Relaxed surfaces of BaAgC4 (P6/mmm)

Miller indices refer to the conventional cell with roughly a = 5.0 Å, c = 9.3 Å. A slab's termination, or an adsorbate's site, needn't be the most stable one. Unless it was free, the lattice is the bulk crystal's, which may come from another functional.

A (0001) slab (4 Ag, 4 Ba and 16 C atoms), relaxed in r2SCAN+rVV10 with the first 11 atoms held:
24
Lattice="4.9499 0 0 -2.475 4.2867 0 0 0 32.1104" pbc="T T F"
C 1.24 0.716 14.72
C 3.71 0.716 14.72
C 0 1.432 14.72
C 2.475 1.429 14.72
C 0 2.858 14.72
C 2.475 2.855 14.72
C -1.235 3.571 14.72
C 1.235 3.571 14.72
Ba 0 0 17.39
Ag 2.475 1.429 19.465
Ag 0 2.858 19.465
Ba 0 0 8.003
Ag 2.475 1.429 9.931
Ag 0 2.858 9.931
Ba 0 0 12.052
Ba 0 0 21.504
C 1.237 0.714 24.245
C 3.712 0.714 24.245
C 0 1.429 24.245
C 2.475 1.429 24.212
C 0 2.858 24.212
C 2.475 2.858 24.245
C -1.237 3.572 24.245
C 1.237 3.572 24.245

A (10-12) slab (8 Ag, 8 Ba and 32 C atoms), relaxed in r2SCAN+rVV10:
48
Lattice="4.9499 0 0 0 12.7892 0 0 0 28.1253" pbc="T T F"
Ba 0 0.922 8.082
Ag 2.475 3.75 8.275
C 0 11.214 8.643
C 2.475 11.243 8.588
C 1.243 10.588 8.941
C 3.707 10.588 8.941
C 1.242 9.397 9.783
C 3.708 9.397 9.783
C 0 8.875 10.258
C 2.475 8.862 10.256
Ba 0 4.852 10.514
Ag 2.475 2.401 10.623
Ba 2.475 11.883 11.234
C 0 7.845 11.262
C 2.475 7.847 11.271
Ag 0 1.646 11.599
C 1.24 7.364 11.791
C 3.71 7.364 11.791
C 1.239 6.445 12.908
C 3.711 6.445 12.908
C 0 6.019 13.475
C 2.475 6.029 13.482
Ag 0 12.494 13.593
Ba 2.475 2.235 14.011
Ba 0 8.975 14.114
Ag 2.475 11.505 14.533
C 0 5.181 14.643
C 2.475 5.191 14.651
C 1.236 4.765 15.217
C 3.714 4.765 15.217
C 1.235 3.846 16.334
C 3.714 3.846 16.334
Ag 2.475 9.564 16.526
C 0 3.363 16.854
C 2.475 3.364 16.863
Ba 0 12.116 16.892
Ag 0 8.809 17.502
Ba 2.475 6.358 17.611
C 0 2.348 17.869
C 2.475 2.335 17.867
C 1.233 1.813 18.342
C 3.717 1.813 18.342
C 1.232 0.622 19.185
C 3.718 0.622 19.185
C 0 12.756 19.537
C 2.475 12.785 19.483
Ag 0 7.46 19.85
Ba 2.475 10.288 20.043

A (10-13) slab (10 Ag, 10 Ba and 40 C atoms), relaxed in r2SCAN+rVV10:
60
Lattice="4.9499 0 0 2.475 15.9826 0 0 0 27.6816" pbc="T T F"
Ba 4.95 0.614 8.377
C 4.95 14.022 8.381
C 2.475 13.998 8.453
Ag 4.95 4.699 8.605
C 3.717 13.311 8.591
C 6.183 13.311 8.591
C 3.716 11.962 9.149
C 6.184 11.962 9.149
Ag 2.475 3.571 9.225
Ba 2.475 6.995 9.211
C 2.475 11.342 9.494
C 4.95 11.333 9.489
C 2.475 10.107 10.23
C 4.95 10.114 10.249
C 3.715 9.522 10.648
C 6.185 9.522 10.648
Ag 2.475 1.571 11.118
Ba 4.95 14.145 11.075
C 3.714 8.383 11.534
C 6.186 8.383 11.534
Ba 4.95 3.907 11.763
Ag 4.95 0.54 11.949
C 2.475 7.832 11.995
C 4.95 7.826 11.984
C 2.475 6.717 12.897
C 4.95 6.73 12.912
Ba 2.475 10.631 13.231
C 1.237 6.181 13.373
C 3.713 6.181 13.373
Ag 2.475 14.215 13.496
Ag 4.95 13.037 14.186
C 1.237 5.089 14.309
C 3.713 5.089 14.309
Ba 2.475 0.638 14.451
C 4.95 4.54 14.769
C 2.475 4.553 14.784
C 2.475 3.437 15.686
C 4.95 3.444 15.698
Ag 4.95 10.73 15.732
Ba 4.95 7.362 15.919
C 1.236 2.887 16.148
C 3.714 2.887 16.148
Ag 2.475 9.698 16.563
Ba 2.475 13.107 16.607
C 1.235 1.748 17.033
C 3.715 1.748 17.033
C 4.95 1.156 17.432
C 2.475 1.162 17.451
C 2.475 15.919 18.193
C 4.95 15.91 18.187
Ba 2.475 4.275 18.47
Ag 2.475 7.698 18.457
C 3.709 15.29 18.533
C 6.191 15.29 18.533
Ag 4.95 6.571 19.077
C 3.708 13.942 19.091
C 6.192 13.942 19.091
C 4.95 13.254 19.229
Ba 4.95 10.656 19.305
C 2.475 13.23 19.301

A (11-22) slab (10 Ag, 10 Ba and 40 C atoms), relaxed in r2SCAN+rVV10:
60
Lattice="8.5735 0 0 0 10.7033 0 0 0 26.7763" pbc="T T F"
Ba 0 1.163 8.121
C 3.657 10.255 8.095
C 4.916 10.255 8.095
Ag 2.895 4.133 9.137
Ag 5.679 4.133 9.137
C 2.779 9.678 9.058
C 5.795 9.678 9.058
C 1.391 9.811 9.115
C 7.183 9.811 9.115
Ba 0 6.011 9.959
C 3.576 8.994 10.084
C 4.997 8.994 10.084
C 0.729 9.08 10.128
C 7.845 9.08 10.128
Ba 4.287 1.264 10.343
Ag 1.396 3.055 11.213
Ag 7.178 3.055 11.213
C 1.434 8.405 11.182
C 2.861 8.413 11.185
C 5.712 8.413 11.185
C 7.139 8.405 11.182
Ba 4.287 4.875 12.139
C 0.716 7.817 12.278
C 3.574 7.835 12.279
C 4.999 7.835 12.279
C 7.857 7.817 12.278
Ba 0 0.102 12.446
Ag 2.831 1.918 13.388
Ag 5.743 1.918 13.388
C 1.432 7.27 13.388
C 2.853 7.27 13.388
C 5.721 7.27 13.388
C 7.141 7.27 13.388
Ba 0 3.734 14.331
C 0.716 6.722 14.499
C 3.574 6.704 14.497
C 4.999 6.704 14.497
C 7.857 6.722 14.499
Ba 4.287 9.664 14.637
Ag 1.396 0.781 15.563
Ag 7.178 0.781 15.563
C 1.434 6.134 15.594
C 2.861 6.126 15.591
C 5.712 6.126 15.591
C 7.139 6.134 15.594
Ba 4.287 2.572 16.433
C 0.729 5.46 16.649
C 7.845 5.46 16.649
C 3.576 5.545 16.692
C 4.997 5.545 16.692
Ba 0 8.528 16.818
Ag 2.895 10.406 17.639
Ag 5.679 10.406 17.639
C 1.391 4.729 17.661
C 7.183 4.729 17.661
C 2.779 4.861 17.719
C 5.795 4.861 17.719
Ba 0 2.673 18.655
C 3.657 4.284 18.681
C 4.916 4.284 18.681

A (20-23) slab (12 Ag, 12 Ba and 48 C atoms), relaxed in r2SCAN+rVV10 with the first 33 atoms held:
72
Lattice="4.9499 0 0 2.475 22.9264 0 0 0 27.3325" pbc="T T F"
C 2.475 8.658 11.448
C 4.95 8.659 11.445
C 3.71 20.12 11.449
C 6.19 20.12 11.449
C 1.24 8.258 12.038
C 3.71 8.258 12.038
C 2.475 19.72 12.039
C 4.95 19.719 12.041
Ag 4.95 2.325 12.335
Ba 4.95 22.732 12.354
Ag 4.95 13.388 12.926
Ba 2.475 15.907 12.908
C 1.24 7.455 13.223
C 3.71 7.455 13.223
C 2.475 18.92 13.22
C 4.95 18.919 13.222
C 2.475 7.055 13.814
C 4.95 7.053 13.816
C 3.715 18.519 13.812
C 6.185 18.519 13.812
Ba 4.95 10.066 14.128
Ag 2.475 12.586 14.109
Ag 4.95 0.722 14.701
Ba 2.475 3.242 14.682
C 2.475 6.255 14.994
C 4.95 6.253 14.996
C 3.715 17.716 14.998
C 6.185 17.716 14.998
C 1.235 5.853 15.587
C 3.715 5.853 15.587
C 2.475 17.314 15.59
C 4.95 17.316 15.588
Ag 4.95 22.847 15.884
C 1.234 0.201 8.412
C 3.716 0.201 8.412
Ba 4.95 2.458 8.488
C 2.475 22.531 8.809
C 4.95 22.558 8.8
Ba 4.95 18.367 9.37
Ag 2.475 16.128 9.654
C 4.95 21.433 9.741
C 2.475 21.44 9.768
C 1.241 10.264 9.994
C 3.709 10.264 9.994
Ba 2.475 12.607 10.038
C 3.71 20.97 10.285
C 6.19 20.97 10.285
C 2.475 9.682 10.42
C 4.95 9.708 10.419
Ag 4.95 15.194 10.677
Ag 2.475 3.203 11.237
Ba 4.95 5.596 11.259
Ba 2.475 20.47 15.798
Ag 2.475 10.783 16.356
C 2.475 16.257 16.603
C 4.95 16.284 16.604
C 1.235 5.012 16.757
C 3.715 5.012 16.757
Ba 4.95 13.356 17.046
C 3.715 15.695 17.022
C 6.185 15.695 17.022
C 2.475 4.566 17.318
C 4.95 4.551 17.286
Ag 4.95 9.841 17.376
Ba 2.475 7.611 17.671
Ag 4.95 21.018 18.08
C 2.475 3.492 18.313
C 4.95 3.507 18.294
C 1.235 2.933 18.734
C 3.715 2.933 18.734
Ba 4.95 0.596 18.932
Ag 2.475 20.113 18.977

A (21-34) slab (16 Ag, 16 Ba and 64 C atoms), relaxed in r2SCAN+rVV10:
96
Lattice="12.7892 0 0 -5.7474 11.7677 0 0 0 26.1689" pbc="T T F"
Ba 0.95 0.763 7.986
C 7.601 8.311 8.151
C 7.988 7.13 8.325
C 10.997 2.706 8.613
Ag 1.888 7.137 8.581
C 11.319 1.389 8.713
Ag 2.394 4.419 8.773
Ba -1.026 5.271 8.757
C 6.308 10.411 8.756
C 9.229 4.488 8.854
C 6.629 9.054 8.887
Ba 2.145 10.475 8.929
C 9.697 3.184 9.091
C 7.554 6.234 9.319
C 10.488 0.445 9.393
C 5.206 10.851 9.547
C 8.09 4.939 9.554
Ag -1.175 10.911 9.795
C 6.08 8.172 9.936
C 9.003 2.306 10.01
C 6.536 6.837 10.146
C 9.428 0.96 10.197
Ag -0.158 8.338 10.152
Ba 4.875 2.502 10.27
C 7.488 4.159 10.596
Ba -3.71 8.643 10.618
C 4.628 10.056 10.603
C 7.957 2.835 10.819
C 5.114 8.738 10.833
Ag 1.596 2.885 10.933
C 8.912 0.181 11.289
C 6.047 6.077 11.264
Ag 2.54 0.269 11.361
C 6.511 4.75 11.479
C 3.654 10.63 11.5
Ba 2.1 6.199 11.675
Ba 11.95 0.687 11.836
C 7.462 2.071 11.932
C 4.626 7.978 11.944
C 7.968 0.767 12.179
Ag -1.24 6.711 12.205
C 5.104 6.66 12.166
Ag -0.334 4.043 12.625
C 6.056 4 12.615
C 3.205 9.885 12.636
C 6.537 2.678 12.835
C 3.682 8.568 12.857
Ba -0.755 10.081 13.042
Ba 9.091 4.401 13.127
C 7.547 0.036 13.334
C 4.654 5.914 13.311
C 5.131 4.597 13.533
Ag -4.119 10.439 13.544
C 2.28 10.482 13.553
C 6.116 1.947 13.99
Ag -3.213 7.771 13.964
C 3.232 7.822 14.003
C 6.621 0.643 14.237
C 3.71 6.504 14.225
Ba 2.133 2.027 14.333
Ba 6.236 8.283 14.494
C 4.682 3.852 14.669
C 1.825 9.732 14.69
Ag 11.544 2.446 14.808
C 5.171 2.533 14.88
C 2.289 8.405 14.905
Ag 6.74 11.597 15.236
C 3.222 5.744 15.336
C 0.38 11.647 15.35
C 3.708 4.426 15.566
Ba -0.743 5.839 15.551
C 0.848 10.323 15.573
Ba 9.208 0.212 15.899
C 4.656 1.754 15.972
Ag 8.494 6.144 16.017
C 1.8 7.645 16.023
C 5.08 0.408 16.159
C 2.256 6.31 16.233
Ag 9.511 3.571 16.374
C 3.13 3.63 16.622
C 0.246 9.543 16.615
C 3.596 2.269 16.776
C 0.782 8.248 16.85
C -1.361 11.298 17.078
Ba 6.192 4.007 17.24
C 1.707 5.428 17.282
C -0.892 9.994 17.315
C 2.028 4.071 17.413
Ba -3.427 9.211 17.412
Ag 5.942 10.063 17.396
C 2.764 1.326 17.456
C 3.086 0.008 17.556
Ag 6.448 7.345 17.588
C 0.348 7.352 17.844
C 0.735 6.171 18.018
Ba 0.345 1.951 18.183

A (21-32) slab (14 Ag, 14 Ba and 56 C atoms), relaxed in r2SCAN+rVV10:
84
Lattice="10.7033 0 0 4.5783 12.2699 0 0 0 27.5513" pbc="T T F"
C 3.563 8.582 8.159
C 2.997 7.495 8.303
Ba 10.617 3.9 8.46
C 4.39 10.915 8.783
Ba 6.961 11.557 8.945
C 3.688 9.733 8.978
Ag 7.045 3.449 9.231
C 13.002 7.015 9.45
C 0.404 0.888 9.592
Ag 5.576 1.093 9.593
C 12.452 5.742 9.67
C 14.95 11.941 9.77
C 13.618 9.403 10.198
Ba 3.701 3.867 10.442
C 13.009 8.112 10.436
C 11.799 3.077 10.477
C 11.065 1.859 10.618
Ag 7.795 8.118 10.644
Ba 10.612 10.105 10.736
C 11.935 5.509 10.978
Ag 6.773 5.557 11.032
C 14.224 11.678 10.996
C 13.606 10.417 11.226
C 11.506 4.164 11.329
C 12.423 7.831 11.724
C 10.227 1.673 11.785
Ag 4.335 0.435 12.045
C 9.592 0.417 12.006
C 11.882 6.537 11.985
Ba 4.785 8.227 12.225
Ba 7.146 2.385 12.318
C 13.001 10.126 12.5
Ag 7.712 10.179 12.545
C 10.794 3.957 12.551
C 12.428 8.842 12.744
C 10.202 2.686 12.789
C 8.985 0.133 13.277
C 11.277 6.275 13.253
Ag 5.358 4.98 13.488
C 10.696 4.996 13.508
C 12.989 11.132 13.521
Ba 1.35 0.512 13.736
Ba 8.209 6.904 13.815
C 9.566 2.421 14.043
C 11.852 8.555 14.03
Ag 4.2 2.436 14.063
C 8.985 1.141 14.298
C 11.277 7.283 14.274
C 10.06 4.73 14.762
C 12.412 10.845 14.807
C 9.468 3.459 15
Ag 6.425 9.507 15.006
C 11.839 9.56 15.051
Ba 2.412 5.031 15.233
Ba 9.352 11.459 15.327
Ag 5.224 6.982 15.506
C 10.67 6.999 15.545
C 8.38 0.879 15.567
C 10.035 5.743 15.767
C 12.417 11.855 15.827
C 8.756 3.252 16.222
C 11.235 9.269 16.326
Ag 2.786 1.86 16.519
C 8.327 1.908 16.574
C 10.616 8.008 16.555
Ba 14.229 9.581 16.815
C 9.197 5.557 16.933
Ag 6.342 11.568 16.908
Ba 5.857 3.549 17.109
C 8.463 4.339 17.075
C 11.832 11.574 17.115
C 11.222 10.283 17.353
C 9.89 7.745 17.781
C 7.81 1.674 17.881
Ag 3.983 6.323 17.958
C 9.155 6.528 17.959
C 7.26 0.401 18.101
Ag 2.514 3.967 18.32
Ba 7.176 8.129 18.607
C 10.449 9.953 18.573
C 9.747 8.771 18.768
Ba 9.645 3.516 19.092
C 11.141 12.191 19.248
C 10.574 11.104 19.393

A (10-10) slab (6 Ag, 6 Ba and 24 C atoms), relaxed in r2SCAN+rVV10 with the first 14 atoms held:
36
Lattice="4.9499 0 0 0 9.4899 0 0 0 28.6602" pbc="T T F"
Ba 2.475 2.67 12.187
Ba 2.475 6.82 12.187
C 1.235 0 12.903
C 3.715 0 12.903
C 0 0 13.616
C 2.475 0 13.619
Ag 0 4.745 13.616
C 0 0 15.042
C 2.475 0 15.045
Ag 2.475 4.745 15.045
C 1.24 0 15.758
C 3.71 0 15.758
Ba 0 2.67 16.473
Ba 0 6.82 16.473
Ba 0 6.356 7.663
C 1.236 8.344 8.805
C 3.714 8.344 8.805
C 0 8.694 9.432
C 2.475 8.695 9.409
Ag 2.475 4.726 9.555
Ag 0 4.692 10.811
C 0 9.218 10.787
C 2.475 9.27 10.757
C 1.235 9.391 11.466
C 3.715 9.391 11.466
C 1.24 0.099 17.195
C 3.71 0.099 17.195
Ag 2.475 4.798 17.849
C 0 0.219 17.904
C 2.475 0.272 17.873
Ag 0 4.764 19.105
C 2.475 0.796 19.228
C 0 0.794 19.252
C 1.239 1.146 19.855
C 3.711 1.146 19.855
Ba 2.475 3.134 20.997

A (10-11) slab (6 Ag, 6 Ba and 24 C atoms), relaxed in r2SCAN+rVV10 with the first 12 atoms held:
36
Lattice="4.9499 0 0 2.475 10.4132 0 0 0 26.2178" pbc="T T F"
Ag 2.475 1.383 11.807
C 3.715 6.589 11.808
C 6.185 6.589 11.808
Ba 2.475 9.317 12.254
C 2.475 6.294 12.46
C 4.95 6.296 12.458
C 2.475 5.707 13.76
C 4.95 5.709 13.757
Ba 4.95 2.686 13.963
Ag 2.475 0.207 14.411
C 3.71 5.414 14.41
C 6.19 5.414 14.41
Ba 2.475 0.823 7.717
Ag 4.95 3.28 8.139
C 3.716 8.99 8.265
C 6.184 8.99 8.265
C 2.475 8.496 8.759
C 4.95 8.484 8.779
C 2.475 7.574 9.892
C 4.95 7.601 9.928
Ba 2.475 4.413 10.093
C 3.715 7.221 10.516
C 6.185 7.221 10.516
Ag 4.95 1.972 10.597
Ag 2.475 10.031 15.621
C 1.24 4.782 15.702
C 3.71 4.782 15.702
Ba 4.95 7.59 16.124
C 2.475 4.402 16.29
C 4.95 4.429 16.326
C 2.475 3.519 17.438
C 4.95 3.507 17.458
C 1.241 3.013 17.952
C 3.709 3.013 17.952
Ag 2.475 8.723 18.079
Ba 2.475 0.766 18.501

A (21-35) slab (18 Ag, 18 Ba and 72 C atoms), relaxed in r2SCAN+rVV10:
108
Lattice="12.7892 0 0 2.8737 12.777 0 0 0 26.484" pbc="T T F"
C 13.762 9.761 8.106
Ag 6.992 10.323 8.173
Ba 3.935 12.697 8.208
C 13.306 8.599 8.255
Ba 7.881 1.956 8.501
C 12.875 3.275 8.695
C 13.993 12.226 8.674
C 12.304 2.042 8.751
C 12.583 5.779 8.812
C 13.382 10.967 8.767
Ba 2.271 4.801 8.926
C 12.108 4.472 9.034
Ag 5.79 4.54 9.119
C 10.975 1.852 9.248
C 12.298 8.201 9.153
C 10.461 0.501 9.372
Ag 4.554 1.962 9.365
C 11.889 6.858 9.388
Ba 7.843 7.196 9.577
C 12.276 10.653 9.694
C 10.901 4.25 9.802
C 10.364 2.938 9.948
C 11.78 9.33 9.887
Ag 5.35 9.413 10.19
C 9.398 0.271 10.321
C 10.805 6.657 10.31
C 10.311 5.339 10.508
C 11.776 11.724 10.511
Ag 4.676 6.727 10.616
Ba 14.794 9.145 10.753
C 9.354 2.685 10.938
C 10.8 9.072 10.911
Ba 7.729 11.733 11.017
C 8.9 1.348 11.141
C 10.318 7.747 11.113
Ag 2.565 1.355 11.237
C 9.322 5.082 11.522
C 10.809 11.462 11.532
C 10.334 10.138 11.734
Ag 4.426 11.523 11.718
Ba 11.993 1.196 11.801
C 8.883 3.754 11.754
C 7.952 1.081 12.177
Ba 5.006 3.661 12.191
C 9.375 7.475 12.165
Ag 2.61 6.155 12.432
C 8.891 6.151 12.37
C 10.358 12.533 12.386
Ag 1.67 3.51 12.784
C 7.972 3.478 12.824
C 9.414 9.863 12.809
C 7.51 2.146 13.03
Ba 11.962 5.888 12.956
C 8.948 8.534 13.023
C 8.009 5.869 13.461
Ba 4.995 8.515 13.528
C 9.447 12.257 13.454
C 7.544 4.54 13.675
Ag 2.498 10.894 13.7
C 8.985 10.926 13.66
C 6.6 1.87 14.099
Ag 14.347 8.249 14.052
C 8.066 8.253 14.114
C 6.132 0.545 14.307
C 7.582 6.929 14.319
Ba 11.951 10.742 14.293
Ba 2.091 0.43 14.683
C 8.074 10.65 14.73
Ag 12.531 2.881 14.766
C 6.623 4.265 14.75
C 6.149 2.941 14.952
C 7.635 9.322 14.962
Ag 11.518 0.272 15.247
C 5.184 0.278 15.343
C 6.639 6.657 15.371
Ba 9.228 2.671 15.467
C 7.603 11.718 15.546
C 6.157 5.332 15.573
Ba 2.163 5.259 15.731
Ag 12.281 7.677 15.868
C 5.181 2.679 15.973
C 6.647 9.065 15.976
C 4.685 1.355 16.163
C 6.152 7.747 16.174
Ag 11.607 4.99 16.294
C 6.594 11.465 16.536
C 5.178 5.073 16.597
C 6.056 10.153 16.682
C 4.681 3.751 16.79
Ba 9.115 7.208 16.907
C 3.623 1.125 17.112
C 5.069 7.545 17.096
Ag 12.403 12.441 17.119
C 5.983 12.552 17.236
C 4.659 6.203 17.331
C 4.85 9.931 17.45
Ag 11.167 9.864 17.365
Ba 14.686 9.602 17.558
C 3.575 3.437 17.717
C 4.374 8.625 17.672
C 4.653 12.362 17.733
C 2.964 2.177 17.81
C 4.083 11.128 17.789
Ba 9.077 12.448 17.983
C 3.651 5.804 18.229
Ba 13.023 1.707 18.276
Ag 9.965 4.08 18.311
C 3.195 4.643 18.378
